Relaxed structures from a DFT study of interstitial H in amorphous Ga-Zn oxide (Ga:Zn = 1:1)

They can include metastable forms and reference structures, such as a clean host or a free molecule. Learned potentials proposed many of the starting structures, and made any amorphous part.

A periodic cell (Ga36HO90Zn36, charge -1), relaxed in r2SCAN:
163
Lattice="12.5286 0 0 0 12.5286 0 0 0 12.5286" pbc="T T T"
O 8.855 10.06 0.029
Zn 9.113 4.487 0.088
O 2.39 2.46 0.24
O 1.565 8.754 0.324
Ga 2.844 7.363 0.42
O 4.368 0.538 0.523
O 7.388 1.108 0.491
Ga 11.816 3.043 0.57
O 3.353 5.409 0.554
O 9.987 2.909 0.767
O 4.332 8.52 0.751
O 0 4.785 1.047
O 12.095 10.487 1.046
O 5.631 3.876 1.06
O 11.424 7.62 1.116
Ga 6.911 6.507 1.425
Ga 0.286 8.828 1.624
Ga 7.885 9.808 1.585
Zn 9.067 1.444 1.661
O 8.421 5.399 1.744
O 7.969 7.959 1.653
Zn 6.275 2.267 1.779
Zn 12.047 12.335 1.818
O 12.414 1.951 1.915
Zn 9.733 7.195 2.017
Ga 4.306 4.723 2.109
O 6.137 10.281 2.148
O 10.069 12.438 2.068
Zn 1.841 2.273 2.175
O 1.94 6.969 2.185
Ga 4.378 9.67 2.166
Ga 1.224 5.296 2.415
O 3.233 11.034 2.442
Zn 4.161 0.189 2.481
O 5.463 6.302 2.542
O 2.578 4.1 2.716
O 5.99 0.733 2.962
O 7.942 2.577 2.998
O 8.645 10.222 3.2
Ga 8.563 4.313 3.319
O 3.057 1.44 3.409
O 0.701 9.101 3.42
Zn 11.25 2.666 3.463
O 0.488 12.201 3.493
O 5.117 3.781 3.637
O 10.336 4.302 3.64
Zn 6.554 11.285 3.729
O 10.329 7.521 3.817
O 4.033 8.709 3.773
Zn 1.803 10.873 3.753
Ga 9.66 11.79 3.767
Ga 5.437 7.515 3.941
Zn 2.134 7.823 3.962
O 0.473 5.375 4.118
Ga 7.027 1.51 4.372
Zn 8.793 8.634 4.433
O 10.571 0.988 4.519
Ga 3.925 2.59 4.506
Zn 11.596 8.967 4.49
O 0.336 2.49 4.605
O 7.647 5.245 4.636
Zn 11.131 5.879 4.62
O 6.865 8.356 4.603
O 7.987 12.39 4.608
Ga 12.425 0.714 4.837
O 10.634 10.603 4.847
Ga 5.874 4.842 4.949
Ga 1.173 4.008 5.18
O 4.753 6.313 5.161
O 5.311 1.696 5.431
O 5.544 11.221 5.407
O 2.932 3.694 5.549
Zn 4.198 9.844 5.549
O 2.412 10.548 5.567
O 7.804 2.393 5.87
O 2.25 7.563 5.888
Zn 9.543 1.607 6.134
O 11.942 7.953 6.159
Zn 4.59 0.073 6.355
O 10.483 5.461 6.439
Zn 8.581 5.859 6.36
O 8.977 7.899 6.376
Zn 6.884 8.205 6.542
Zn 7.433 11.733 6.462
O 12.513 12.478 6.527
O 5.631 4.094 6.567
Ga 3.817 6.971 6.646
Zn 10.798 11.249 6.617
O 2.822 0.441 6.904
O 4.794 8.527 6.944
Ga 6.309 2.405 7.02
O 0.817 4.367 6.96
Ga 1.607 11.491 6.964
Ga 0.999 8.281 7.076
O 9.283 12.4 7.139
O 10.87 2.545 7.173
Ga 11.528 4.243 7.327
Ga 10.534 8.005 7.348
O 6.94 6.384 7.39
O 7.163 9.979 7.44
Zn 2.833 4.048 7.476
O 0.55 10.032 7.546
O 6.338 0.569 7.596
Zn 11.975 1.237 7.967
O 3.841 5.708 7.974
O 10.343 9.864 7.991
Ga 5.685 5.118 8.145
O 3.799 2.579 8.288
Ga 2.551 1.167 8.647
Zn 5.401 9.423 8.558
Ga 8.599 9.927 8.584
O 1.294 7.546 8.698
O 6.354 3.271 8.786
O 1.758 11.912 8.935
Zn 9.444 0.323 9.033
O 0.895 2.004 9.031
O 10.917 7.363 9.029
H 3.024 9.374 8.973
O 4.851 11.254 8.96
O 8.914 5.324 9.074
Zn 12.057 10.686 9.087
O 11.692 4.501 9.18
Zn 7.715 6.851 9.233
Ga 6.364 12.248 9.253
O 11.373 12.497 9.411
Zn 8.216 3.616 9.452
Ga 3.102 10.813 9.576
O 8.03 11.439 9.623
Ga 4.86 2.372 9.826
Ga 10.514 5.769 9.832
O 6.039 5.86 9.832
O 8.303 8.573 9.785
O 9.04 1.949 9.856
Zn 2.074 6.316 9.92
Ga 0.47 3.53 10.023
Zn 12.484 8.119 10.037
O 3.424 1.155 10.339
O 2.016 4.404 10.402
O 5.613 8.79 10.401
O 6.129 1.046 10.555
Zn 12.523 0.747 10.762
O 12.079 9.854 10.845
Ga 5.165 7.09 10.891
O 4.621 3.72 11.055
O 3.369 7.143 11.114
Zn 7.54 9.797 11.11
O 0.443 6.621 11.153
Zn 8.073 1.821 11.414
O 12.182 2.609 11.38
O 3.063 10.937 11.404
O 7.699 3.808 11.478
O 10.357 5.654 11.687
Zn 4.581 9.829 11.802
Ga 2.979 3.981 11.936
Ga 6.066 4.497 11.863
O 6.187 10.93 11.906
Ga 2.801 0.716 12.027
Zn 1.178 10.528 12.038
O 1.064 0.01 12.164
Ga 5.959 0.133 12.273
O 6.217 6.314 12.281
Zn 10.716 10.015 12.296
Ga 11.918 6.229 12.521

A periodic cell (Ga36HO90Zn36, charge -1), relaxed in HSE06:
163
Lattice="12.5286 0 0 0 12.5286 0 0 0 12.5286" pbc="T T T"
Ga 11.91 6.229 0.003
O 8.857 10.065 0.042
Zn 9.11 4.479 0.088
O 2.397 2.481 0.237
O 1.558 8.737 0.336
Ga 2.855 7.369 0.443
O 4.352 0.52 0.508
O 7.369 1.095 0.485
Ga 11.815 3.05 0.576
O 3.356 5.413 0.562
O 9.99 2.905 0.768
O 4.331 8.526 0.766
O 12.098 10.492 1.04
O 5.614 3.861 1.061
O 0.003 4.792 1.053
O 11.426 7.618 1.124
Ga 6.911 6.508 1.417
Zn 9.056 1.437 1.642
O 7.971 7.955 1.639
Ga 0.278 8.836 1.622
Ga 7.891 9.802 1.596
O 8.409 5.393 1.743
Zn 6.283 2.261 1.78
Zn 12.029 12.325 1.846
O 12.415 1.961 1.915
Zn 9.732 7.197 2.022
Ga 4.307 4.725 2.11
O 10.06 12.441 2.082
Zn 1.84 2.288 2.175
O 1.959 6.96 2.201
Ga 4.392 9.671 2.174
O 6.148 10.28 2.151
Ga 1.228 5.3 2.421
Zn 4.152 0.196 2.47
O 5.47 6.301 2.537
O 3.252 11.028 2.462
O 2.582 4.106 2.711
O 5.982 0.734 2.97
O 7.937 2.574 2.997
O 8.655 10.213 3.203
Ga 8.556 4.309 3.312
O 3.064 1.453 3.399
O 0.698 9.101 3.413
Zn 11.255 2.665 3.473
O 0.49 12.205 3.502
O 5.116 3.79 3.639
O 10.325 4.295 3.623
Zn 6.541 11.304 3.727
O 10.332 7.516 3.82
O 4.049 8.705 3.774
Zn 1.805 10.877 3.755
Ga 9.653 11.785 3.775
Ga 5.441 7.504 3.939
Zn 2.141 7.837 3.964
O 0.47 5.353 4.117
Ga 7.029 1.509 4.373
Zn 8.795 8.627 4.438
O 10.572 0.985 4.524
Ga 3.93 2.595 4.497
Zn 11.599 8.961 4.497
O 0.333 2.48 4.615
O 7.647 5.229 4.635
Zn 11.126 5.86 4.612
O 6.874 8.327 4.599
O 7.985 12.389 4.605
Ga 12.417 0.71 4.842
O 10.639 10.605 4.844
Ga 5.877 4.839 4.951
Ga 1.17 3.995 5.184
O 4.757 6.308 5.157
O 5.314 1.706 5.428
O 5.539 11.227 5.407
O 2.927 3.686 5.538
Zn 4.2 9.844 5.548
O 2.417 10.56 5.57
O 7.805 2.382 5.869
O 2.255 7.577 5.897
Zn 9.548 1.605 6.142
O 11.946 7.966 6.176
Zn 4.596 0.088 6.355
O 10.486 5.438 6.429
Zn 8.587 5.863 6.353
O 8.987 7.898 6.382
Zn 6.888 8.203 6.538
Zn 7.429 11.737 6.465
O 12.516 12.478 6.528
O 5.645 4.095 6.568
Ga 3.824 6.976 6.635
Zn 10.789 11.249 6.615
O 2.827 0.438 6.917
O 4.807 8.521 6.931
Ga 6.316 2.408 7.017
O 0.816 4.351 6.958
Ga 1.609 11.495 6.963
Ga 1.004 8.289 7.087
O 9.281 12.401 7.142
O 10.875 2.543 7.183
Ga 11.53 4.239 7.33
O 6.951 6.383 7.396
Ga 10.536 8.021 7.354
O 7.168 9.977 7.437
Zn 2.849 4.054 7.46
O 0.555 10.039 7.55
O 6.335 0.576 7.597
Zn 11.991 1.24 7.968
O 3.858 5.71 7.95
O 10.336 9.869 7.995
Ga 5.692 5.125 8.139
O 3.786 2.583 8.299
Zn 5.387 9.424 8.554
Ga 8.593 9.928 8.584
Ga 2.551 1.167 8.651
O 1.291 7.561 8.708
O 6.348 3.269 8.78
H 3.063 9.391 8.874
O 1.761 11.911 8.93
Zn 9.447 0.321 9.039
O 0.9 2.005 9.049
O 10.904 7.358 9.025
O 4.862 11.258 8.96
O 8.92 5.322 9.099
Zn 12.068 10.706 9.09
O 11.697 4.503 9.18
Zn 7.72 6.846 9.244
Ga 6.365 12.253 9.249
O 11.375 12.509 9.413
Zn 8.208 3.619 9.459
Ga 3.109 10.811 9.549
O 8.025 11.44 9.617
Ga 4.856 2.38 9.821
Ga 10.523 5.767 9.841
O 6.034 5.857 9.827
O 8.297 8.582 9.785
O 9.017 1.943 9.854
Ga 0.472 3.538 10.027
Zn 2.049 6.342 9.956
Zn 12.459 8.12 10.032
O 3.432 1.15 10.336
O 2.005 4.42 10.417
O 5.606 8.767 10.387
O 6.12 1.043 10.552
Zn 0.004 0.767 10.759
O 12.076 9.859 10.839
Ga 5.16 7.077 10.886
O 4.619 3.719 11.057
O 0.402 6.62 11.145
O 3.371 7.139 11.136
Zn 7.552 9.811 11.114
Zn 8.03 1.822 11.399
O 12.19 2.624 11.389
O 3.053 10.863 11.364
O 7.685 3.804 11.489
O 10.357 5.649 11.694
Zn 4.585 9.803 11.786
Ga 2.981 4 11.935
Ga 6.056 4.489 11.876
O 6.178 10.925 11.898
Ga 2.795 0.759 12.023
Zn 1.189 10.518 12.027
O 1.092 0.01 12.137
Ga 5.942 0.122 12.262
O 6.209 6.304 12.28
Zn 10.718 10.029 12.29

A periodic cell (Ga36HO90Zn36, charge +1), relaxed in r2SCAN:
163
Lattice="12.5286 0 0 0 12.5286 0 0 0 12.5286" pbc="T T T"
Ga 11.717 6.18 0.054
O 8.871 10.041 0.067
Zn 8.995 4.386 0.175
O 2.35 2.62 0.279
Ga 2.848 7.29 0.351
O 4.322 0.508 0.497
O 7.365 1.053 0.491
Ga 11.784 3.015 0.562
O 3.323 5.441 0.573
O 4.223 8.503 0.746
O 9.959 2.824 0.755
O 12.481 4.782 1.05
O 12.259 10.428 1.03
O 5.546 3.819 1.071
O 11.363 7.638 1.129
Ga 6.86 6.473 1.441
Ga 0.369 8.673 1.587
Ga 7.852 9.778 1.588
Zn 9.053 1.369 1.661
O 7.91 7.931 1.659
Zn 6.253 2.228 1.779
O 8.338 5.358 1.798
O 12.387 1.919 1.899
Zn 12.026 12.26 1.89
Zn 9.666 7.164 2.027
Ga 4.271 4.698 2.142
O 1.799 7.057 2.141
O 6.092 10.259 2.111
O 10.065 12.358 2.066
Ga 4.343 9.643 2.172
Zn 1.742 2.322 2.301
Ga 1.164 5.338 2.409
O 3.191 11.008 2.418
Zn 4.126 0.16 2.478
O 5.4 6.288 2.549
O 2.528 4.161 2.738
O 5.957 0.69 2.959
O 7.916 2.535 2.989
O 8.565 10.22 3.219
O 3.059 1.46 3.378
Zn 11.209 2.64 3.445
Ga 8.516 4.272 3.356
O 0.71 9.109 3.382
O 0.502 12.21 3.523
O 10.301 4.278 3.61
O 5.089 3.776 3.663
Zn 6.55 11.253 3.71
O 10.294 7.52 3.812
O 3.989 8.681 3.783
Zn 1.791 10.858 3.765
Ga 9.632 11.769 3.781
Ga 5.4 7.491 3.948
Zn 2.083 7.823 4.007
O 0.446 5.417 4.123
Ga 7.003 1.487 4.362
Zn 8.74 8.621 4.412
Zn 11.584 8.971 4.41
O 10.567 0.973 4.508
O 0.352 2.506 4.539
Ga 3.907 2.574 4.522
Zn 11.084 5.855 4.577
O 6.808 8.352 4.625
O 7.972 12.384 4.615
O 7.611 5.215 4.672
O 10.605 10.577 4.842
Ga 12.424 0.738 4.851
Ga 5.844 4.816 4.984
Ga 1.133 4.036 5.18
O 4.739 6.301 5.199
O 5.31 1.697 5.432
O 5.541 11.202 5.402
O 2.895 3.685 5.545
Zn 4.2 9.829 5.549
O 2.407 10.522 5.585
O 7.793 2.395 5.853
O 2.228 7.543 5.941
Zn 9.524 1.595 6.117
O 11.988 8.016 6.114
Zn 4.565 0.068 6.288
O 8.931 7.898 6.341
O 10.458 5.454 6.395
Zn 8.567 5.845 6.358
Zn 7.415 11.713 6.452
O 12.511 12.47 6.528
O 5.555 4.072 6.608
Zn 6.86 8.187 6.558
Zn 10.792 11.274 6.595
Ga 3.816 6.976 6.654
O 2.791 0.522 6.779
Ga 6.334 2.391 7.02
O 0.788 4.391 6.966
O 4.741 8.54 7.008
Ga 1.621 11.501 6.958
O 10.882 2.528 7.11
Ga 1.01 8.339 7.101
O 9.263 12.389 7.14
Ga 10.52 8.054 7.196
Ga 11.476 4.246 7.323
Zn 2.827 4.042 7.435
O 6.947 6.368 7.424
O 7.141 9.965 7.471
O 6.303 0.548 7.595
O 0.603 10.05 7.627
Zn 11.94 1.228 7.968
O 3.79 5.727 8.028
O 10.341 9.845 7.953
Ga 5.719 5.089 8.166
O 3.762 2.609 8.37
Ga 2.48 1.262 8.497
Zn 5.438 9.406 8.591
Ga 8.607 9.914 8.581
H 12.07 7.194 8.749
O 6.397 3.245 8.788
O 11.077 7.238 8.775
O 1.221 7.574 8.791
O 1.843 11.976 8.854
Zn 9.463 0.327 9.028
O 0.873 2.037 9.017
O 4.86 11.214 9.014
Zn 11.979 10.582 9.109
O 11.6 4.423 9.172
O 9.021 5.389 9.193
Ga 6.414 12.224 9.237
Zn 7.758 6.828 9.282
O 11.39 12.46 9.398
Zn 8.304 3.674 9.517
Zn 2.371 6.228 9.536
O 8.058 11.421 9.634
Ga 4.934 2.355 9.803
O 6.061 5.788 9.848
O 8.379 8.561 9.796
O 9.027 1.94 9.854
Ga 3.286 11.576 9.892
Ga 0.437 3.573 10.009
Ga 10.657 5.805 10.007
O 3.432 0.946 10.332
O 1.972 4.488 10.368
O 5.658 8.712 10.383
O 6.107 1.005 10.545
Zn 0.551 8.194 10.622
Zn 12.517 0.761 10.728
O 12.378 6.423 10.925
Ga 5.184 7.028 10.877
O 12.077 9.857 10.884
O 3.369 7.043 11.014
O 4.57 3.659 11.05
Zn 7.596 9.794 11.123
O 2.936 10.486 11.252
Zn 8.074 1.767 11.415
O 12.215 2.613 11.381
O 7.63 3.724 11.499
O 10.119 5.644 11.832
Zn 4.6 9.72 11.759
O 6.145 10.898 11.84
Ga 2.94 4.091 11.893
Ga 6.017 4.434 11.888
O 1.165 0.053 12.071
Ga 2.764 0.972 12.123
Zn 1.14 10.595 12.051
Ga 5.938 0.091 12.282
O 6.15 6.254 12.306
Zn 10.745 9.956 12.379
O 1.369 8.42 12.522

A periodic cell (Ga36HO90Zn36, charge +1), relaxed in HSE06:
163
Lattice="12.5286 0 0 0 12.5286 0 0 0 12.5286" pbc="T T T"
O 1.371 8.411 0
Ga 11.721 6.177 0.056
O 8.873 10.039 0.079
Zn 8.999 4.383 0.174
O 2.362 2.618 0.259
Ga 2.85 7.291 0.352
O 4.316 0.502 0.486
O 7.351 1.048 0.484
Ga 11.78 3.021 0.569
O 3.326 5.444 0.568
O 4.213 8.511 0.746
O 9.96 2.819 0.753
O 12.259 10.423 1.029
O 5.533 3.81 1.07
O 12.482 4.787 1.053
O 11.369 7.633 1.129
Ga 6.864 6.472 1.436
Zn 9.044 1.364 1.646
Ga 0.371 8.671 1.583
Ga 7.855 9.769 1.598
O 7.916 7.925 1.652
Zn 6.259 2.225 1.78
O 8.327 5.349 1.797
O 12.393 1.939 1.906
Zn 12.013 12.246 1.909
Zn 9.671 7.168 2.03
Ga 4.273 4.706 2.136
O 1.798 7.052 2.145
O 6.097 10.248 2.112
O 10.059 12.363 2.081
Ga 4.35 9.639 2.174
Zn 1.759 2.337 2.268
Ga 1.164 5.338 2.413
O 3.209 11.002 2.433
Zn 4.121 0.166 2.468
O 5.407 6.292 2.543
O 2.534 4.169 2.72
O 5.953 0.689 2.965
O 7.909 2.532 2.992
O 8.559 10.221 3.223
O 3.062 1.473 3.363
Ga 8.509 4.267 3.351
O 0.71 9.106 3.374
Zn 11.22 2.642 3.459
O 0.496 12.206 3.531
O 10.29 4.271 3.6
O 5.086 3.79 3.661
Zn 6.546 11.262 3.706
O 10.297 7.517 3.814
O 4.003 8.675 3.78
Zn 1.794 10.861 3.765
Ga 9.623 11.768 3.788
Ga 5.407 7.484 3.948
Zn 2.093 7.834 4.003
O 0.442 5.39 4.12
Ga 7.002 1.486 4.363
Zn 8.747 8.622 4.419
Zn 11.59 8.966 4.415
O 10.564 0.966 4.516
Ga 3.908 2.582 4.504
O 0.337 2.494 4.572
Zn 11.08 5.839 4.574
O 6.819 8.327 4.623
O 7.969 12.386 4.615
O 7.608 5.197 4.674
O 10.595 10.572 4.839
Ga 12.415 0.728 4.855
Ga 5.843 4.814 4.987
Ga 1.126 4.022 5.186
O 4.746 6.302 5.199
O 5.306 1.71 5.424
O 5.536 11.209 5.4
O 2.89 3.682 5.528
Zn 4.202 9.829 5.549
O 2.416 10.54 5.587
O 7.786 2.384 5.856
O 2.234 7.558 5.945
Zn 9.524 1.592 6.127
O 11.991 8.032 6.129
Zn 4.562 0.084 6.28
Zn 8.575 5.848 6.35
O 10.462 5.432 6.391
O 8.944 7.896 6.351
Zn 7.403 11.72 6.455
O 12.508 12.46 6.529
O 5.555 4.076 6.61
Ga 3.82 6.982 6.647
Zn 6.865 8.184 6.555
Zn 10.776 11.274 6.59
O 2.789 0.522 6.793
Ga 6.331 2.395 7.016
O 0.788 4.373 6.966
O 4.746 8.537 7.005
Ga 1.622 11.502 6.961
O 10.877 2.523 7.131
Ga 1.013 8.338 7.111
O 9.253 12.385 7.145
Ga 10.525 8.066 7.207
Ga 11.479 4.237 7.328
Zn 2.85 4.041 7.413
O 6.956 6.366 7.427
O 7.142 9.962 7.468
O 6.289 0.557 7.597
O 0.625 10.047 7.64
Zn 11.955 1.225 7.965
O 3.795 5.732 8.015
O 10.337 9.85 7.959
Ga 5.725 5.098 8.163
O 3.755 2.61 8.379
Ga 2.481 1.261 8.505
Zn 5.439 9.409 8.59
Ga 8.601 9.917 8.579
O 6.393 3.25 8.78
O 11.082 7.235 8.774
H 12.071 7.196 8.755
O 1.219 7.567 8.793
O 1.846 11.978 8.854
Zn 9.464 0.323 9.036
O 0.877 2.036 9.031
O 4.859 11.214 9.018
Zn 11.985 10.591 9.11
O 11.61 4.427 9.173
O 9.028 5.39 9.212
Ga 6.403 12.229 9.234
Zn 7.764 6.826 9.29
O 11.389 12.466 9.399
Zn 8.301 3.676 9.52
Zn 2.383 6.229 9.533
O 8.044 11.423 9.626
O 9.009 1.936 9.85
Ga 4.936 2.366 9.796
O 6.058 5.796 9.842
O 8.367 8.573 9.793
Ga 3.283 11.575 9.887
Ga 0.44 3.576 10.013
Ga 10.665 5.803 10.011
O 3.435 0.94 10.324
O 1.967 4.495 10.375
O 5.647 8.702 10.379
O 6.096 1.008 10.539
Zn 0.552 8.19 10.627
Zn 12.517 0.782 10.726
O 12.368 6.427 10.929
Ga 5.185 7.023 10.877
O 12.081 9.855 10.882
O 4.573 3.663 11.048
O 3.374 7.04 11.018
Zn 7.605 9.814 11.127
O 2.935 10.49 11.245
Zn 8.044 1.776 11.404
O 12.217 2.628 11.389
O 7.622 3.729 11.505
Zn 4.596 9.714 11.748
O 10.13 5.636 11.836
O 6.138 10.903 11.833
Ga 2.945 4.098 11.889
Ga 6.011 4.43 11.899
Zn 1.137 10.602 12.046
O 1.171 0.058 12.055
Ga 2.767 0.971 12.107
Ga 5.929 0.089 12.273
O 6.148 6.247 12.306
Zn 10.749 9.949 12.374

A periodic cell (Ga36HO90Zn36, charge -1), relaxed in r2SCAN:
163
Lattice="12.5286 0 0 0 12.5286 0 0 0 12.5286" pbc="T T T"
Zn 9.152 4.487 0.058
O 8.823 10.05 0.052
O 2.405 2.419 0.241
O 1.549 8.722 0.255
Ga 2.867 7.36 0.4
O 7.406 1.122 0.487
Ga 11.847 3.017 0.543
O 3.366 5.394 0.534
O 4.383 0.525 0.563
O 10.016 2.907 0.746
O 4.306 8.558 0.741
O 0.045 4.772 0.964
O 5.652 3.869 1.051
O 11.449 7.571 1.086
O 12.104 10.445 1.095
Ga 6.924 6.491 1.428
Zn 9.094 1.437 1.639
Ga 0.315 8.773 1.604
Ga 7.86 9.794 1.611
O 8.439 5.383 1.722
O 7.974 7.944 1.678
Zn 6.285 2.259 1.79
Zn 12.107 12.334 1.813
O 12.438 1.958 1.916
Zn 9.748 7.173 1.986
Ga 4.326 4.71 2.099
O 1.916 6.959 2.122
O 10.105 12.434 2.061
Zn 1.877 2.255 2.158
Ga 4.355 9.653 2.199
O 6.119 10.248 2.197
Ga 1.239 5.267 2.353
Zn 4.158 0.163 2.513
O 5.467 6.295 2.536
O 3.222 11.007 2.577
O 2.602 4.098 2.707
O 5.997 0.723 2.971
O 7.965 2.557 2.996
O 8.671 10.2 3.202
Ga 8.581 4.298 3.302
O 3.062 1.433 3.419
Zn 11.265 2.656 3.449
O 0.711 9.038 3.408
O 0.52 12.184 3.525
O 5.146 3.755 3.63
O 10.357 4.298 3.603
O 10.328 7.51 3.792
O 3.997 8.65 3.782
Zn 1.743 10.778 3.832
Zn 6.5 11.267 3.778
Ga 9.664 11.783 3.756
Zn 2.118 7.705 3.935
Ga 5.434 7.495 3.951
O 0.499 5.374 4.064
Ga 7.034 1.492 4.377
Zn 8.774 8.605 4.428
Zn 11.554 8.981 4.415
O 10.574 0.992 4.509
Ga 3.954 2.565 4.511
O 0.337 2.498 4.614
O 7.676 5.239 4.622
Zn 11.152 5.866 4.572
O 6.853 8.341 4.623
O 7.966 12.349 4.625
Ga 12.432 0.719 4.844
O 10.665 10.631 4.84
Ga 5.91 4.817 4.941
Ga 1.202 4.018 5.15
O 4.766 6.271 5.155
O 5.396 11.172 5.374
O 5.319 1.666 5.45
O 2.953 3.677 5.537
Zn 4.09 9.801 5.56
O 2.165 10.232 5.76
O 7.808 2.384 5.864
O 2.229 7.432 5.855
Zn 9.563 1.635 6.123
O 12.006 8.067 6.119
Zn 4.624 0.045 6.436
O 10.527 5.495 6.402
Zn 8.611 5.894 6.352
O 9.008 7.917 6.373
Zn 7.5 11.746 6.494
O 12.501 12.501 6.542
O 5.647 4.086 6.564
Ga 3.805 6.896 6.63
Zn 6.843 8.233 6.567
Zn 10.809 11.259 6.621
Ga 1.115 8.586 6.826
O 2.817 0.354 6.908
O 0.85 4.404 6.926
Ga 6.313 2.395 7.027
O 4.735 8.482 6.955
Ga 1.544 11.508 7.091
O 9.317 12.435 7.14
O 10.877 2.578 7.161
Ga 11.563 4.265 7.289
Ga 10.591 8.063 7.303
O 6.945 6.392 7.37
O 7.138 10.004 7.412
Zn 2.85 3.978 7.466
O 6.369 0.552 7.598
O 0.43 10.093 7.681
Zn 11.968 1.267 7.98
O 3.832 5.66 7.987
O 10.297 9.883 7.998
Ga 5.699 5.112 8.142
O 3.858 2.506 8.248
Zn 5.146 9.429 8.597
Ga 8.546 9.911 8.579
Ga 2.577 1.134 8.672
O 1.566 7.81 8.668
O 6.374 3.282 8.786
O 0.936 2.053 8.943
O 11.06 7.36 8.944
Zn 9.407 0.345 9.036
O 8.954 5.359 9.026
H 2.195 8.529 8.974
O 4.788 11.303 8.963
O 1.719 11.962 9.022
O 11.733 4.515 9.146
Zn 7.721 6.862 9.209
Zn 11.88 10.719 9.164
Ga 6.34 12.219 9.262
O 11.338 0.03 9.439
Zn 8.242 3.657 9.434
Ga 2.985 10.659 9.596
O 8.021 11.434 9.623
O 9.035 1.981 9.846
Ga 4.873 2.365 9.831
Ga 10.561 5.794 9.777
O 6.056 5.882 9.818
O 8.333 8.559 9.796
Zn 2.105 6.285 9.945
Ga 0.489 3.512 9.99
Zn 12.458 8.195 10.052
O 3.4 1.235 10.38
O 2.023 4.396 10.41
O 5.63 8.816 10.418
O 6.131 1.041 10.562
Zn 12.527 0.718 10.791
Ga 5.197 7.111 10.892
O 12.018 9.877 10.899
O 4.639 3.741 11.034
O 0.431 6.633 11.031
O 3.392 7.154 11.091
Zn 7.524 9.784 11.115
O 12.203 2.594 11.348
Zn 8.052 1.842 11.393
O 7.717 3.838 11.459
O 3.043 11.067 11.464
O 10.384 5.66 11.632
Zn 4.552 9.889 11.784
Ga 2.999 3.93 11.936
Ga 6.079 4.504 11.857
O 6.19 10.932 11.939
Ga 2.815 0.617 12.028
Zn 1.156 10.537 12.054
O 1.009 0.012 12.25
Ga 5.97 0.138 12.292
O 6.222 6.321 12.284
Zn 10.682 10.033 12.39
Ga 11.953 6.219 12.453
